Relaxed surfaces of Sc7O6C2 (R-3m)

Miller indices refer to the conventional cell with roughly a = 3.2 Å, c = 56.1 Å. A slab's termination, or an adsorbate's site, needn't be the most stable one. Unless it was free, the lattice is the bulk crystal's, which may come from another functional.

A (0001) slab (2 C, 6 O and 7 Sc atoms), relaxed in r2SCAN:
15
Lattice="3.2605 0 0 -1.6303 2.8237 0 0 0 32.0671" pbc="T T F"
O 0 0 7.392
Sc 0 1.882 8.096
O 1.63 0.941 9.514
Sc 0 0 10.879
C 0 1.882 12.152
Sc 1.63 0.941 13.364
O 0 0 14.861
Sc 0 1.882 16.034
O 1.63 0.941 17.206
Sc 0 0 18.703
C 0 1.882 19.915
Sc 1.63 0.941 21.188
O 0 0 22.553
Sc 0 1.882 23.971
O 1.63 0.941 24.675

A (1 0 -1 10) slab (10 C, 30 O and 35 Sc atoms), relaxed in r2SCAN with the first 28 atoms held:
75
Lattice="3.2605 0 0 0 21.1275 0 0 0 27.4069" pbc="T T F"
O 0 9.362 11.599
Sc 0 17.898 11.557
O 1.63 19.658 11.733
Sc 0 0 12.053
O 1.63 1.469 12.373
Sc 0 3.23 12.548
O 0 11.766 12.506
C 1.63 4.734 12.851
Sc 0 6.293 13.126
Sc 1.63 12.757 13.064
O 0 14.45 13.273
O 1.63 7.935 13.361
Sc 1.63 16.092 13.507
Sc 0 9.628 13.57
C 0 17.651 13.783
O 1.63 10.62 14.127
Sc 1.63 19.156 14.085
O 0 20.916 14.261
Sc 1.63 1.258 14.581
O 0 2.727 14.901
O 1.63 13.023 15.034
Sc 1.63 4.488 15.076
C 0 5.992 15.379
Sc 0 14.015 15.592
Sc 1.63 7.551 15.654
O 1.63 15.708 15.801
O 0 9.193 15.889
Sc 0 17.35 16.035
O 0 9.007 7.288
Sc 0 0.842 7.636
C 1.63 2.258 7.843
Sc 1.63 9.963 7.986
Sc 0 3.843 8.14
O 1.63 5.518 8.271
O 0 11.892 8.348
Sc 0 7.112 8.417
Sc 1.63 13.461 8.598
C 0 15.032 8.784
O 1.63 8.071 9.033
Sc 1.63 16.535 9.031
O 0 18.436 9.39
Sc 1.63 19.783 9.507
O 0 0.259 9.891
O 1.63 10.372 9.95
Sc 1.63 1.989 10.055
C 0 3.527 10.317
Sc 0 11.393 10.509
Sc 1.63 5.075 10.615
O 1.63 13.125 10.716
O 0 6.711 10.791
Sc 1.63 8.372 11.028
Sc 0 14.803 11.001
C 1.63 16.362 11.251
Sc 1.63 10.998 16.107
C 1.63 18.864 16.318
Sc 0 20.376 16.566
O 0 12.006 16.665
O 1.63 0.948 16.791
Sc 0 2.427 17.025
O 1.63 3.838 17.338
O 0 14.321 17.574
Sc 0 5.964 17.776
C 1.63 7.444 17.875
Sc 0 8.991 18.025
Sc 1.63 15.288 18.202
O 1.63 10.547 18.281
O 0 16.862 18.36
Sc 1.63 18.561 18.514
Sc 0 12.444 18.63
C 0 20.114 18.806
Sc 1.63 0.43 18.979
O 0 2.1 19.155
O 1.63 13.408 19.33
Sc 1.63 3.683 19.387
O 0 4.788 19.568

A (10-11) slab (8 C, 24 O and 28 Sc atoms), relaxed in r2SCAN:
60
Lattice="3.2605 0 0 -1.6303 18.9384 0 0 0 25.8891" pbc="T T F"
O 1.63 6.536 7.715
Sc 1.63 2.443 7.814
O 0 11.404 7.903
Sc 0 7.555 8.229
Sc 0 13.472 8.352
O 0 17.687 8.385
C 0 3.666 8.527
Sc 1.63 18.712 8.755
O 1.63 8.862 8.886
Sc 1.63 10.877 8.967
C 1.63 14.693 8.967
Sc 1.63 5.076 9.22
Sc 0 16.1 9.703
O 1.63 1.218 9.758
O 0 6.74 10.135
O 0 12.457 10.272
Sc 0 2.73 10.507
O 1.63 17.834 10.809
O 1.63 10.4 10.938
Sc 1.63 8.237 10.968
Sc 1.63 13.746 11.016
C 1.63 4.072 11.312
Sc 1.63 0.106 11.545
C 0 15.151 11.792
Sc 0 11.082 11.945
O 0 8.799 11.985
Sc 0 5.403 12.117
O 0 1.344 12.406
Sc 1.63 16.389 12.602
O 1.63 12.522 12.885
O 1.63 6.838 13.004
Sc 1.63 2.97 13.287
O 0 18.016 13.483
Sc 0 13.956 13.772
Sc 0 8.277 13.945
O 0 10.561 13.904
C 0 4.209 14.097
Sc 0 0.315 14.344
C 1.63 15.287 14.577
Sc 1.63 5.613 14.874
Sc 1.63 11.122 14.921
O 1.63 8.96 14.952
O 1.63 1.526 15.08
Sc 0 16.629 15.382
O 0 6.902 15.617
O 0 12.619 15.754
O 1.63 18.142 16.131
Sc 0 3.259 16.186
Sc 1.63 14.284 16.669
C 1.63 4.667 16.922
Sc 1.63 8.482 16.922
O 1.63 10.497 17.003
Sc 1.63 0.647 17.135
C 0 15.694 17.362
O 0 1.673 17.504
Sc 0 5.888 17.537
Sc 0 11.804 17.66
O 0 7.955 17.986
Sc 1.63 16.916 18.075
O 1.63 12.823 18.174

A (1 0 -1 10) slab (10 C, 30 O and 35 Sc atoms), relaxed in r2SCAN with the first 26 atoms held:
75
Lattice="3.2605 0 0 0 21.1275 0 0 0 27.2199" pbc="T T F"
C 0 10.103 11.388
O 1.63 3.072 11.733
Sc 1.63 11.608 11.69
O 0 13.368 11.866
Sc 1.63 14.838 12.186
O 0 16.307 12.506
O 1.63 5.476 12.639
Sc 1.63 18.067 12.681
C 0 19.572 12.984
Sc 0 6.467 13.197
Sc 1.63 0.003 13.26
O 1.63 8.16 13.406
O 0 1.645 13.494
Sc 0 9.802 13.64
Sc 1.63 3.338 13.703
C 1.63 11.361 13.916
Sc 0 12.866 14.218
O 0 4.33 14.261
O 1.63 14.626 14.394
Sc 0 16.096 14.714
O 1.63 17.565 15.034
O 0 6.734 15.167
Sc 0 19.325 15.209
C 1.63 20.83 15.512
Sc 1.63 7.725 15.725
Sc 0 1.261 15.788
O 1.63 2.731 7.417
O 0 14.253 7.784
Sc 1.63 15.59 7.755
C 0 17.157 7.996
Sc 0 3.673 8.121
Sc 1.63 18.649 8.225
O 0 20.401 8.408
Sc 1.63 0.823 8.547
O 1.63 5.632 8.49
Sc 0 7.184 8.735
C 1.63 8.759 8.925
O 0 1.801 9.169
Sc 0 10.262 9.171
O 1.63 12.133 9.526
Sc 0 13.507 9.556
O 1.63 15.084 10.037
O 0 4.1 10.086
Sc 0 16.865 10.16
C 1.63 18.37 10.455
Sc 1.63 5.115 10.643
Sc 0 19.923 10.736
O 1.63 0.419 10.925
O 0 6.857 10.857
Sc 1.63 8.524 11.135
Sc 0 2.089 11.159
O 0 9.385 15.941
O 1.63 2.975 16.053
Sc 0 4.704 16.25
Sc 1.63 11.005 16.166
C 0 12.551 16.449
Sc 1.63 14.068 16.701
O 1.63 5.726 16.808
O 0 15.801 16.916
Sc 1.63 17.315 17.181
O 0 18.732 17.477
O 1.63 8.03 17.718
Sc 1.63 20.74 17.829
C 0 1.115 18
Sc 1.63 2.675 18.173
O 0 4.245 18.429
Sc 0 8.976 18.37
O 1.63 10.563 18.506
Sc 0 12.266 18.647
Sc 1.63 6.139 18.77
C 1.63 13.826 18.926
Sc 0 15.275 19.093
O 1.63 16.975 19.293
O 0 7.109 19.475
Sc 0 18.464 19.549

A (10-17) slab (8 C, 24 O and 28 Sc atoms), relaxed in r2SCAN with the first 26 atoms held:
60
Lattice="3.2605 0 0 -1.6303 20.0297 0 0 0 26.4345" pbc="T T F"
Sc 0 4.25 11.077
O 0 9.756 11.152
O 1.63 17.684 11.381
O 1.63 5.849 11.516
Sc 1.63 10.67 11.831
Sc 0 7.502 11.937
Sc 0 19.101 11.884
O 0 12.323 12.251
O 0 0.488 12.387
O 1.63 8.415 12.616
Sc 1.63 13.922 12.691
Sc 1.63 2.212 12.783
C 0 15.434 13.161
C 0 3.667 13.273
Sc 1.63 5.179 13.743
Sc 1.63 16.888 13.651
O 1.63 10.685 13.819
O 0 18.612 14.047
O 0 6.778 14.183
Sc 0 11.599 14.497
Sc 0 0 14.551
Sc 1.63 8.431 14.604
O 1.63 13.252 14.918
O 1.63 1.417 15.054
O 0 9.344 15.282
Sc 0 14.851 15.358
Sc 1.63 0.52 7.589
C 0 1.882 7.965
O 1.63 8.623 8.336
Sc 1.63 3.425 8.475
O 0 5.049 8.832
O 0 17.005 9.092
Sc 1.63 6.651 9.178
Sc 0 9.536 9.154
Sc 1.63 18.077 9.22
O 1.63 11.312 9.655
O 0 19.747 9.821
O 0 7.501 9.946
Sc 0 1.3 10.131
Sc 0 12.834 10.126
C 1.63 14.307 10.525
C 1.63 2.785 10.584
Sc 0 15.797 10.803
Sc 0 3.304 15.632
C 1.63 4.794 15.909
C 1.63 16.316 15.85
Sc 0 6.267 16.308
Sc 0 17.801 16.304
O 0 11.6 16.489
O 1.63 19.383 16.613
O 1.63 7.788 16.779
Sc 1.63 1.024 17.214
O 0 2.095 17.343
Sc 0 9.565 17.28
Sc 1.63 12.449 17.256
O 0 14.052 17.602
Sc 1.63 15.676 17.959
O 1.63 10.477 18.098
C 0 17.219 18.469
Sc 1.63 18.581 18.845

A (10-14) slab (8 C, 24 O and 28 Sc atoms), relaxed in r2SCAN with the first 24 atoms held:
60
Lattice="3.2605 0 0 0 19.2861 0 0 0 25.8942" pbc="T T F"
O 0 1.885 10.914
O 0 11.235 10.972
C 1.63 16.029 10.977
Sc 0 8.894 11.438
Sc 1.63 3.538 11.544
Sc 0 17.402 11.664
Sc 1.63 12.046 11.77
C 0 4.911 12.231
O 1.63 9.705 12.236
O 1.63 19.054 12.295
O 0 13.625 12.416
Sc 1.63 6.343 12.905
Sc 0 1.102 12.989
Sc 1.63 15.148 13.072
O 0 7.866 13.562
O 1.63 2.437 13.683
O 1.63 11.786 13.741
C 0 16.58 13.747
Sc 1.63 9.445 14.207
Sc 0 4.089 14.314
Sc 1.63 17.953 14.433
Sc 0 12.597 14.54
C 1.63 5.462 15
O 0 10.256 15.006
Sc 0 19.267 7.647
O 1.63 11.703 7.794
Sc 1.63 13.861 7.862
C 0 15.203 8.243
O 1.63 1.349 8.277
O 0 6.922 8.345
Sc 1.63 8.005 8.749
Sc 1.63 16.72 8.846
Sc 0 2.86 8.919
Sc 0 11.35 8.938
O 0 9.348 9.24
C 1.63 4.2 9.485
O 0 18.437 9.608
O 1.63 13.164 9.895
Sc 0 5.65 9.984
Sc 1.63 0.475 10.228
Sc 0 14.551 10.411
O 1.63 7.397 10.754
O 0 0.401 15.011
O 1.63 14.065 15.218
Sc 0 6.939 15.559
Sc 1.63 1.762 15.863
Sc 0 15.865 16.007
O 1.63 8.307 16.077
O 0 3.13 16.287
C 1.63 17.271 16.465
O 0 12.121 16.762
Sc 1.63 4.72 17.033
Sc 0 10.132 17.052
Sc 0 18.675 17.121
Sc 1.63 13.49 17.226
O 1.63 0.689 17.441
O 0 14.56 17.634
C 0 6.22 17.705
Sc 1.63 7.575 18.1
O 1.63 9.727 18.189
